Relaxed structures: Pnnm FeSe2(001) on Fdd2 Au2O3(010)

3 cells of FeSe2(001) on 4 of Au2O3(010), with [010] along [101]; the film is strained by +1.4% and −2.7% in the plane and +0.1% along its normal. The learned potential PET-MAD placed the film on the substrate, for up to three pairs of terminations. DFT then relaxed up to 6 Å on each side of the interface, with the rest of the substrate held and the rest of the film rigid, and the same atoms of each slab alone.

The interface (56 Au, 39 Fe, 84 O and 78 Se atoms), relaxed in r2SCAN+rVV10:
257
Lattice="1.9234 5.271 0 -13.4638 5.271 0 0 0 57.6" pbc="T T F"
O -4.677 2.662 6.6
O -0.831 2.662 6.6
O -10.448 7.933 6.6
O -6.601 7.933 6.6
Au -3.284 1.391 7.114
Au -12.901 6.662 7.114
Au -9.054 6.662 7.114
Au -5.207 6.662 7.114
O -11.544 5.267 7.38
O -7.698 5.267 7.38
O -3.851 5.267 7.38
O -0.004 5.267 7.38
Au -8.853 3.848 8.118
Au -5.006 3.848 8.118
Au -1.159 3.848 8.118
Au -10.776 9.119 8.118
O -2.52 2.453 8.74
O -12.137 7.724 8.74
O -8.29 7.724 8.74
O -4.443 7.724 8.74
O -9.161 5.088 9.755
O -5.314 5.088 9.755
O -1.467 5.088 9.755
O -11.084 10.359 9.755
Au -1.972 1.235 10.238
Au -11.588 6.506 10.238
Au -7.742 6.506 10.238
Au -3.895 6.506 10.238
O -4.562 2.629 10.826
O -0.716 2.629 10.826
O -10.333 7.9 10.826
O -6.486 7.9 10.826
Au -9.643 4.037 11.399
Au -5.796 4.037 11.399
Au -1.949 4.037 11.399
Au -11.566 9.308 11.399
O -11.059 5.463 11.875
O -7.212 5.463 11.875
O -3.365 5.463 11.875
O 0.482 5.463 11.875
O -6.25 2.827 12.974
O -2.403 2.827 12.974
O -12.02 8.098 12.974
O -8.173 8.098 12.974
Au -0.983 1.401 13.444
Au -10.6 6.672 13.444
Au -6.753 6.672 13.444
Au -2.907 6.672 13.444
O -13.203 5.271 14.032
O -9.357 5.271 14.032
O -5.51 5.271 14.032
O -1.663 5.271 14.032
Au -6.753 3.87 14.62
Au -2.907 3.87 14.62
Au 0.94 3.87 14.62
Au -8.677 9.141 14.62
O -4.327 2.444 15.09
O -0.48 2.444 15.09
O -10.097 7.715 15.09
O -6.25 7.715 15.09
O -11.059 5.079 16.189
O -7.212 5.079 16.189
O -3.365 5.079 16.189
O 0.482 5.079 16.189
Au -0.022 1.234 16.66
Au -9.639 6.505 16.66
Au -5.792 6.505 16.66
Au -1.945 6.505 16.66
O -6.471 2.635 17.247
O -2.625 2.635 17.247
O -12.242 7.907 17.247
O -8.395 7.907 17.247
Au -7.715 4.037 17.835
Au -3.868 4.037 17.835
Au -0.022 4.037 17.835
Au -9.639 9.307 17.835
O -12.982 5.463 18.306
O -9.135 5.463 18.306
O -5.288 5.463 18.306
O -1.441 5.463 18.306
O -4.327 2.827 19.404
O -0.48 2.827 19.404
O -10.097 8.098 19.404
O -6.25 8.098 19.404
Au -2.907 1.401 19.875
Au -12.524 6.672 19.875
Au -8.677 6.672 19.875
Au -4.83 6.672 19.875
O -11.28 5.271 20.463
O -7.433 5.271 20.463
O -3.586 5.271 20.463
O 0.26 5.271 20.463
Au -8.677 3.87 21.05
Au -4.83 3.87 21.05
Au -0.983 3.87 21.05
Au -10.6 9.141 21.05
O -2.403 2.444 21.521
O -12.02 7.715 21.521
O -8.173 7.715 21.521
O -4.327 7.715 21.521
O -9.135 5.079 22.62
O -5.288 5.079 22.62
O -1.441 5.079 22.62
O -11.059 10.35 22.62
Au -1.946 1.236 23.089
Au -11.553 6.525 23.116
Au -7.749 6.512 23.083
Au -3.861 6.478 23.069
O -4.555 2.613 23.638
O -0.688 2.632 23.633
O -6.528 7.902 23.696
O -10.338 7.95 23.683
Au -5.839 3.973 24.203
Au -1.936 4.006 24.234
Au -9.633 4.054 24.319
Au -11.568 9.362 24.257
O -7.286 5.408 24.675
O -3.359 5.395 24.71
O 0.502 5.528 24.767
O -10.987 5.565 24.807
O -6.392 2.597 25.601
O -2.443 2.792 25.719
O -12.058 8.213 25.806
O -8.095 8.154 25.948
Au -0.938 1.568 26.303
Au -6.87 6.447 26.347
Au -3.04 6.557 26.307
Au -10.614 6.863 26.382
O -5.755 4.901 26.779
O -13.117 5.457 26.835
O -9.392 5.477 27.031
O -1.876 5.22 27.219
Au -6.934 3.453 27.408
Au 0.946 4.101 27.45
Au -3.27 3.844 27.482
Au -8.814 9.381 27.536
O -0.356 2.639 27.946
O -4.68 2.428 27.951
O -6.112 7.126 28.066
O -10.168 7.954 28.077
Se -11.394 5.738 29.498
Se -2.207 2.335 29.556
Se -6.907 4.308 29.617
Fe -11.457 8.03 29.581
Fe -2.519 4.679 29.661
Se 1.638 5.04 29.656
Fe -7.033 6.599 29.673
Se -2.66 6.908 29.665
Se -7.317 8.821 29.765
Fe -5.751 2.939 31.241
Fe -1.258 1.128 31.342
Se 0.43 2.662 31.332
Se -4.058 4.491 31.297
Se -5.514 6.652 31.335
Fe -10.304 4.679 31.375
Se -1 4.832 31.361
Se -8.612 6.275 31.377
Se -10.024 8.322 31.356
Se -2.291 2.343 33.109
Se -6.784 4.116 33.105
Fe -2.562 4.668 33.124
Se 1.671 5.221 33.143
Se -11.31 5.86 33.145
Fe -7.042 6.442 33.132
Se -2.812 6.999 33.097
Fe -11.542 8.175 33.136
Se -7.31 8.769 33.14
Fe -1.279 1.16 34.908
Se 0.389 2.741 34.907
Fe -5.767 2.917 34.908
Se -4.099 4.498 34.907
Fe -10.255 4.674 34.908
Se -1.027 4.85 34.91
Se -8.587 6.255 34.907
Se -5.515 6.607 34.91
Se -10.003 8.364 34.91
Se -2.317 2.349 36.695
Se -6.805 4.106 36.695
Fe -2.566 4.672 36.696
Se 1.681 5.24 36.696
Se -11.293 5.862 36.695
Fe -7.054 6.429 36.696
Se -2.807 6.997 36.696
Fe -11.542 8.186 36.696
Se -7.295 8.755 36.696
Fe -1.279 1.16 38.482
Se 0.389 2.741 38.482
Fe -5.767 2.917 38.482
Se -4.099 4.498 38.482
Fe -10.255 4.674 38.482
Se -1.027 4.85 38.484
Se -8.587 6.255 38.482
Se -5.515 6.607 38.484
Se -10.003 8.364 38.484
Se -2.317 2.349 40.269
Se -6.805 4.106 40.269
Fe -2.566 4.672 40.27
Se 1.681 5.24 40.27
Se -11.293 5.862 40.269
Fe -7.054 6.429 40.27
Se -2.807 6.997 40.27
Fe -11.542 8.186 40.27
Se -7.295 8.755 40.27
Fe -1.279 1.16 42.056
Se 0.389 2.741 42.056
Fe -5.767 2.917 42.056
Se -4.099 4.498 42.056
Fe -10.255 4.674 42.056
Se -1.027 4.85 42.058
Se -8.587 6.255 42.056
Se -5.515 6.607 42.058
Se -10.003 8.364 42.058
Se -2.317 2.349 43.843
Se -6.805 4.106 43.843
Fe -2.566 4.672 43.845
Se 1.681 5.24 43.844
Se -11.293 5.862 43.843
Fe -7.054 6.429 43.845
Se -2.807 6.997 43.844
Fe -11.542 8.186 43.845
Se -7.295 8.755 43.844
Fe -1.279 1.16 45.63
Se 0.389 2.741 45.63
Fe -5.767 2.917 45.63
Se -4.099 4.498 45.63
Fe -10.255 4.674 45.63
Se -1.027 4.85 45.632
Se -8.587 6.255 45.63
Se -5.515 6.607 45.632
Se -10.003 8.364 45.632
Se -2.313 2.344 47.423
Se -6.801 4.101 47.423
Fe -2.564 4.671 47.409
Se 1.674 5.244 47.423
Se -11.289 5.858 47.423
Fe -7.052 6.428 47.409
Se -2.814 7.001 47.423
Fe -11.54 8.185 47.409
Se -7.302 8.758 47.423
Fe -1.279 1.157 49.222
Se 0.361 2.72 49.152
Fe -5.767 2.914 49.222
Se -4.127 4.477 49.152
Fe -10.255 4.671 49.222
Se -0.999 4.866 49.153
Se -8.615 6.234 49.152
Se -5.487 6.623 49.153
Se -9.975 8.38 49.153
Fe -2.565 4.672 50.719
Fe -7.053 6.429 50.719
Fe -11.541 8.186 50.719
Se -2.342 2.421 51.016
Se -6.83 4.178 51.016
Se 1.706 5.169 51.009
Se -11.318 5.935 51.016
Se -2.782 6.926 51.009
Se -7.27 8.683 51.009

The strained slab of Pnnm FeSe2(001) alone (39 Fe and 78 Se atoms), relaxed in r2SCAN+rVV10:
117
Lattice="1.9234 5.271 0 -13.4638 5.271 0 0 0 34.56" pbc="T T F"
Se -2.3 2.439 6.487
Se -6.788 4.196 6.487
Se 1.739 5.22 6.488
Se -11.276 5.953 6.487
Se -2.749 6.977 6.488
Se -7.237 8.734 6.488
Fe -2.524 4.708 6.819
Fe -7.012 6.465 6.819
Fe -11.5 8.222 6.819
Fe -1.242 1.194 8.312
Fe -5.73 2.951 8.313
Fe -10.218 4.708 8.313
Se 0.42 2.751 8.396
Se -4.068 4.508 8.396
Se -0.979 4.908 8.396
Se -8.556 6.265 8.396
Se -5.467 6.665 8.396
Se -9.955 8.422 8.396
Se -2.269 2.377 10.123
Se -6.757 4.135 10.123
Se 1.711 5.281 10.122
Se -11.245 5.892 10.123
Se -2.777 7.038 10.122
Se -7.265 8.795 10.122
Fe -2.524 4.708 10.155
Fe -7.012 6.465 10.155
Fe -11.5 8.222 10.155
Fe -1.24 1.192 11.918
Se 0.427 2.774 11.918
Fe -5.728 2.949 11.918
Se -4.061 4.531 11.918
Fe -10.216 4.706 11.918
Se -0.989 4.882 11.92
Se -8.548 6.288 11.918
Se -5.477 6.639 11.92
Se -9.964 8.396 11.92
Se -2.279 2.381 13.705
Se -6.767 4.138 13.705
Fe -2.527 4.705 13.706
Se 1.72 5.273 13.706
Se -11.254 5.895 13.705
Fe -7.015 6.462 13.706
Se -2.768 7.03 13.706
Fe -11.503 8.219 13.706
Se -7.256 8.787 13.706
Fe -1.24 1.192 15.492
Se 0.427 2.774 15.492
Fe -5.728 2.949 15.492
Se -4.061 4.531 15.492
Fe -10.216 4.706 15.492
Se -0.989 4.882 15.494
Se -8.548 6.288 15.492
Se -5.477 6.639 15.494
Se -9.964 8.396 15.494
Se -2.279 2.381 17.279
Se -6.767 4.138 17.279
Fe -2.527 4.705 17.281
Se 1.72 5.273 17.28
Se -11.254 5.895 17.279
Fe -7.015 6.462 17.281
Se -2.768 7.03 17.28
Fe -11.503 8.219 17.281
Se -7.256 8.787 17.28
Fe -1.24 1.192 19.067
Se 0.427 2.774 19.066
Fe -5.728 2.949 19.067
Se -4.061 4.531 19.066
Fe -10.216 4.706 19.067
Se -0.989 4.882 19.069
Se -8.548 6.288 19.066
Se -5.477 6.639 19.069
Se -9.964 8.396 19.069
Se -2.279 2.381 20.853
Se -6.767 4.138 20.853
Fe -2.527 4.705 20.855
Se 1.72 5.273 20.854
Se -11.254 5.895 20.853
Fe -7.015 6.462 20.855
Se -2.768 7.03 20.854
Fe -11.503 8.219 20.855
Se -7.256 8.787 20.854
Fe -1.24 1.192 22.641
Se 0.427 2.774 22.64
Fe -5.728 2.949 22.641
Se -4.061 4.531 22.64
Fe -10.216 4.706 22.641
Se -0.989 4.882 22.643
Se -8.548 6.288 22.64
Se -5.477 6.639 22.643
Se -9.964 8.396 22.643
Se -2.275 2.376 24.433
Se -6.763 4.133 24.433
Fe -2.525 4.704 24.419
Se 1.713 5.277 24.434
Se -11.25 5.89 24.433
Fe -7.013 6.461 24.419
Se -2.775 7.034 24.434
Fe -11.501 8.218 24.419
Se -7.263 8.791 24.434
Fe -1.24 1.19 26.232
Se 0.4 2.752 26.162
Fe -5.729 2.947 26.232
Se -4.088 4.509 26.162
Fe -10.216 4.704 26.232
Se -0.961 4.899 26.163
Se -8.576 6.266 26.162
Se -5.449 6.655 26.163
Se -9.937 8.412 26.163
Fe -2.526 4.705 27.729
Fe -7.014 6.462 27.729
Fe -11.502 8.219 27.729
Se -2.303 2.454 28.026
Se -6.791 4.211 28.026
Se 1.745 5.201 28.019
Se -11.279 5.968 28.026
Se -2.743 6.958 28.019
Se -7.231 8.715 28.019
